Relaxed structures from a DFT study of Ti(OiPr)4 adsorbed on Ru(0001), with a full layer of H in fcc hollows

They can include metastable forms and reference structures, such as a clean host or a free molecule. Learned potentials proposed many of the starting structures, and made any amorphous part.

A slab (C12H53O4Ru100Ti), relaxed in vdW-DF2 with the first 50 atoms held:
170
Lattice="13.9732 0 0 -6.9866 12.1011 0 0 0 32.1222" pbc="T T F"
Ru 0 1.613 5.181
Ru 2.795 1.613 5.181
Ru 5.589 1.613 5.181
Ru 8.384 1.613 5.181
Ru 11.178 1.613 5.181
Ru -1.398 4.034 5.181
Ru 1.398 4.034 5.181
Ru 4.191 4.034 5.181
Ru 6.986 4.034 5.181
Ru 9.782 4.034 5.181
Ru -2.795 6.455 5.181
Ru 0 6.455 5.181
Ru 2.795 6.455 5.181
Ru 5.589 6.455 5.181
Ru 8.384 6.455 5.181
Ru -4.191 8.874 5.181
Ru -1.398 8.874 5.181
Ru 1.398 8.874 5.181
Ru 4.191 8.874 5.181
Ru 6.986 8.874 5.181
Ru -5.589 11.295 5.181
Ru -2.795 11.295 5.181
Ru 0 11.295 5.181
Ru 2.795 11.295 5.181
Ru 5.589 11.295 5.181
Ru 1.398 0.807 7.384
Ru 4.191 0.807 7.384
Ru 6.986 0.807 7.384
Ru 9.782 0.807 7.384
Ru 12.575 0.807 7.384
Ru 0 3.227 7.384
Ru 2.795 3.227 7.384
Ru 5.589 3.227 7.384
Ru 8.384 3.227 7.384
Ru 11.178 3.227 7.384
Ru -1.398 5.647 7.384
Ru 1.398 5.647 7.384
Ru 4.191 5.647 7.384
Ru 6.986 5.647 7.384
Ru 9.782 5.647 7.384
Ru -2.795 8.068 7.384
Ru 0 8.068 7.384
Ru 2.795 8.068 7.384
Ru 5.589 8.068 7.384
Ru 8.384 8.068 7.384
Ru -4.191 10.487 7.384
Ru -1.398 10.487 7.384
Ru 1.398 10.487 7.384
Ru 4.191 10.487 7.384
Ru 6.986 10.487 7.384
Ru 0.002 1.612 9.571
Ru 2.797 1.613 9.568
Ru 5.592 1.612 9.569
Ru 8.386 1.612 9.568
Ru 11.181 1.611 9.569
Ru -1.395 4.032 9.57
Ru 1.401 4.032 9.568
Ru 4.194 4.032 9.57
Ru 6.989 4.032 9.569
Ru 9.783 4.032 9.569
Ru -2.792 6.452 9.57
Ru 0.002 6.452 9.57
Ru 2.797 6.452 9.569
Ru 5.592 6.452 9.569
Ru 8.386 6.452 9.567
Ru -4.189 8.872 9.57
Ru -1.395 8.873 9.57
Ru 1.4 8.873 9.569
Ru 4.195 8.873 9.567
Ru 6.989 8.873 9.569
Ru -5.587 11.293 9.57
Ru -2.792 11.294 9.569
Ru 0.002 11.293 9.568
Ru 2.797 11.293 9.567
Ru 5.592 11.293 9.569
Ru 1.395 0.808 11.758
Ru 4.191 0.807 11.757
Ru 6.986 0.807 11.757
Ru 9.781 0.803 11.753
Ru 12.579 0.803 11.758
Ru 0.001 3.227 11.758
Ru 2.793 3.226 11.757
Ru 5.589 3.228 11.757
Ru 8.383 3.227 11.756
Ru 11.18 3.228 11.754
Ru -1.397 5.646 11.758
Ru 1.398 5.648 11.758
Ru 4.192 5.646 11.756
Ru 6.987 5.647 11.757
Ru 9.781 5.647 11.758
Ru -2.795 8.068 11.758
Ru 0.001 8.067 11.758
Ru 2.792 8.066 11.753
Ru 5.591 8.07 11.753
Ru 8.383 8.065 11.755
Ru -4.19 10.488 11.752
Ru -1.397 10.488 11.757
Ru 1.396 10.489 11.756
Ru 4.194 10.493 11.753
Ru 6.982 10.49 11.756
H 0.014 0.005 12.774
H 2.792 0.01 12.773
H 5.585 0.001 12.78
H 8.382 -0.001 12.78
H -1.389 2.432 12.762
H 1.392 2.42 12.783
H 4.19 2.42 12.779
H 6.987 2.421 12.78
H 9.773 2.416 12.766
H -2.798 4.844 12.779
H -0.002 4.841 12.78
H 2.794 4.843 12.78
H 5.587 4.844 12.78
H 8.383 4.839 12.78
H -4.195 7.264 12.781
H -1.399 7.262 12.779
H 1.397 7.262 12.782
H 4.192 7.257 12.768
H 6.985 7.265 12.78
H -2.79 9.678 12.777
H 0 9.683 12.78
H 2.788 9.689 12.766
H 5.578 9.682 12.778
H 8.381 9.666 12.754
H 4.178 12.095 12.775
H 11.244 2.522 14.699
H 3.706 8.899 14.747
H -4.613 10.595 14.669
H 9.594 0.731 15.264
H 5.902 7.866 15.331
O 12.26 0.885 15.371
O 7.489 10.962 15.394
H 8.399 8.452 15.485
C 11.342 1.969 15.641
C -5.117 10.57 15.644
H 4.568 6.755 15.681
C 4.023 8.855 15.795
C 9.958 1.423 16.028
C 5.027 7.706 15.965
H 2.498 0.487 16.132
H 9.239 2.242 16.12
O 4.656 10.114 16.091
C -5.07 9.131 16.178
Ti 5.899 11.445 16.195
H -4.033 8.8 16.288
H -1.062 3.283 16.358
H 2.237 7.786 16.41
H 2.102 9.551 16.53
C -4.431 11.588 16.567
C 11.939 2.916 16.693
C 2.774 8.701 16.675
H -3.376 11.329 16.697
H 11.278 3.774 16.847
H 10.002 0.89 16.982
H 5.358 7.639 17.006
H 8.411 9.064 17.152
H -4.913 11.608 17.548
H 12.074 2.4 17.647
H 3.05 8.65 17.732
O 6.183 11.79 17.971
H 3.785 10.937 18.942
H 5.81 9.283 18.979
C 5.866 11.426 19.333
H 11.045 0.533 19.38
H 7.415 9.902 19.412
C 6.346 9.993 19.614
C 4.361 11.606 19.587
H 13.411 0.021 19.97
H 4.121 11.379 20.629
H 6.168 9.729 20.659
